Relaxed surfaces of Co3GaSn2 (P6/mmm)

Miller indices refer to the conventional cell with roughly a = 5.2 Å, c = 4.3 Å. A slab's termination, or an adsorbate's site, needn't be the most stable one. Unless it was free, the lattice is the bulk crystal's, which may come from another functional.

A (0001) slab (12 Co, 4 Ga and 8 Sn atoms), relaxed in r2SCAN:
24
Lattice="5.0989 0 0 0 8.8316 0 0 0 22.9538" pbc="T T F"
Sn 0 5.728 7.034
Sn 2.549 7.52 7.034
Ga 0 0.01 9.032
Ga 2.549 4.406 9.032
Co 2.549 0.074 9.246
Co 1.275 2.208 9.24
Co 3.824 2.208 9.24
Co 0 4.342 9.246
Co 1.275 6.624 9.269
Co 3.824 6.624 9.269
Sn 2.549 1.463 11.49
Sn 0 2.953 11.49
Sn 0 5.879 11.465
Sn 2.549 7.368 11.465
Co 1.275 2.208 13.685
Co 3.824 2.208 13.685
Co 0 4.49 13.708
Co 1.275 6.624 13.715
Co 3.824 6.624 13.715
Co 2.549 8.757 13.708
Ga 2.549 4.426 13.922
Ga 0 8.822 13.922
Sn 2.549 1.312 15.92
Sn 0 3.104 15.92

A (0001) slab with CO2H added as an adsorbate (1 C, 24 Co, 8 Ga, 1 H, 2 O and 16 Sn atoms, net moment 0.6 μB), relaxed in r2SCAN with the first 28 atoms held:
52
Lattice="5.0989 8.8316 0 -5.0989 8.8316 0 0 0 22.9538" pbc="T T F"
Sn 0 5.728 5.784
Sn -2.549 7.52 5.784
Sn 2.549 7.52 5.784
Sn 0 14.559 5.784
Ga 0 0.01 7.782
Ga 0 8.842 7.782
Ga -2.549 13.237 7.782
Ga 2.549 13.237 7.782
Co -1.275 2.208 7.99
Co 1.275 2.208 7.99
Co 0 4.342 7.996
Co -3.824 6.624 8.019
Co -1.275 6.624 8.019
Co 1.275 6.624 8.019
Co 3.824 6.624 8.019
Co -2.549 8.906 7.996
Co 2.549 8.906 7.996
Co -1.275 11.04 7.99
Co 1.275 11.04 7.99
Co 0 13.173 7.996
Sn 0 2.953 10.24
Sn 0 5.879 10.215
Sn -2.549 7.368 10.215
Sn 2.549 7.368 10.215
Sn -2.549 10.295 10.24
Sn 2.549 10.295 10.24
Sn 0 11.784 10.24
Sn 0 14.711 10.215
Co -1.274 2.225 12.434
Co 2.535 8.757 12.444
Co -1.261 11.005 12.442
Co 1.267 11.032 12.424
Co 0.007 13.312 12.412
Co 1.265 2.193 12.46
Co 0.008 4.468 12.477
Co -1.236 6.606 12.48
Co 1.295 6.612 12.473
Co 3.803 6.626 12.469
Co -2.542 8.837 12.523
Ga 2.557 13.226 12.522
Co 1.199 15.437 12.545
Ga 0.036 8.811 12.607
Ga 5.033 8.853 12.639
Ga -2.525 13.238 12.672
C -1.913 6.786 14.218
O -3.146 6.842 14.433
Sn 0.041 12.022 14.648
Sn -0.047 3.108 14.704
Sn 2.534 10.126 14.66
Sn -2.535 10.37 14.746
H -0.228 6.706 15.023
O -1.144 6.838 15.314

A (0001) slab with CO2H added as an adsorbate (1 C, 24 Co, 8 Ga, 1 H, 2 O and 16 Sn atoms, net moment 0.2 μB), relaxed in r2SCAN with the first 28 atoms held:
52
Lattice="5.0989 8.8316 0 -5.0989 8.8316 0 0 0 22.9538" pbc="T T F"
Sn 0 5.728 5.784
Sn -2.549 7.52 5.784
Sn 2.549 7.52 5.784
Sn 0 14.559 5.784
Ga 0 0.01 7.782
Ga 0 8.842 7.782
Ga -2.549 13.237 7.782
Ga 2.549 13.237 7.782
Co -1.275 2.208 7.99
Co 1.275 2.208 7.99
Co 0 4.342 7.996
Co -3.824 6.624 8.019
Co -1.275 6.624 8.019
Co 1.275 6.624 8.019
Co 3.824 6.624 8.019
Co -2.549 8.906 7.996
Co 2.549 8.906 7.996
Co -1.275 11.04 7.99
Co 1.275 11.04 7.99
Co 0 13.173 7.996
Sn 0 2.953 10.24
Sn 0 5.879 10.215
Sn -2.549 7.368 10.215
Sn 2.549 7.368 10.215
Sn -2.549 10.295 10.24
Sn 2.549 10.295 10.24
Sn 0 11.784 10.24
Sn 0 14.711 10.215
Co -2.542 8.769 12.442
Co 1.281 11.019 12.45
Co 0.007 13.319 12.45
Co 1.275 2.246 12.46
Co -0.006 4.448 12.498
Co -3.827 6.633 12.467
Co -1.294 6.638 12.497
Co 1.265 6.631 12.476
Co 2.542 8.788 12.493
Co -1.27 11.049 12.451
Co 3.814 11.041 12.454
Co -1.236 15.463 12.458
Ga -0.019 8.829 12.632
Ga -5.068 8.84 12.676
Ga 2.522 13.257 12.682
Ga -2.508 13.26 12.825
C 1.479 6.279 14.302
Sn -0.028 2.976 14.726
O 2.184 5.319 14.731
Sn -2.533 10.094 14.672
Sn 2.514 10.176 14.721
Sn 0.009 11.971 14.681
O 0.886 7.034 15.241
H 1.133 6.664 16.107

A (0001) slab with CO2H added as an adsorbate (1 C, 24 Co, 8 Ga, 1 H, 2 O and 16 Sn atoms), relaxed in r2SCAN with the first 28 atoms held:
52
Lattice="5.0989 8.8316 0 -5.0989 8.8316 0 0 0 22.9538" pbc="T T F"
Sn 0 5.728 5.784
Sn -2.549 7.52 5.784
Sn 2.549 7.52 5.784
Sn 0 14.559 5.784
Ga 0 0.01 7.782
Ga 0 8.842 7.782
Ga -2.549 13.237 7.782
Ga 2.549 13.237 7.782
Co -1.275 2.208 7.99
Co 1.275 2.208 7.99
Co 0 4.342 7.996
Co -3.824 6.624 8.019
Co -1.275 6.624 8.019
Co 1.275 6.624 8.019
Co 3.824 6.624 8.019
Co -2.549 8.906 7.996
Co 2.549 8.906 7.996
Co -1.275 11.04 7.99
Co 1.275 11.04 7.99
Co 0 13.173 7.996
Sn 0 2.953 10.24
Sn 0 5.879 10.215
Sn -2.549 7.368 10.215
Sn 2.549 7.368 10.215
Sn -2.549 10.295 10.24
Sn 2.549 10.295 10.24
Sn 0 11.784 10.24
Sn 0 14.711 10.215
Co -1.267 2.215 12.422
Co 0.004 4.477 12.41
Co 2.549 8.764 12.448
Co -3.83 11.011 12.439
Co -1.269 11.011 12.439
Co 1.268 11.046 12.422
Co -0.005 13.309 12.41
Co 1.3 6.62 12.452
Co 3.799 6.62 12.452
Co -2.55 8.84 12.497
Ga 2.549 13.2 12.537
Co -1.226 6.604 12.588
Ga 0.056 8.849 12.632
Ga 5.043 8.85 12.632
Co 1.225 15.436 12.588
Ga -2.55 13.239 12.661
Sn -0.018 3.177 14.649
O -3.671 6.746 14.556
O -1.428 6.746 14.557
Sn 0.02 12.007 14.649
Sn 2.551 10.158 14.66
Sn -2.55 10.344 14.729
C -2.55 6.736 15.124
H -2.55 6.719 16.222
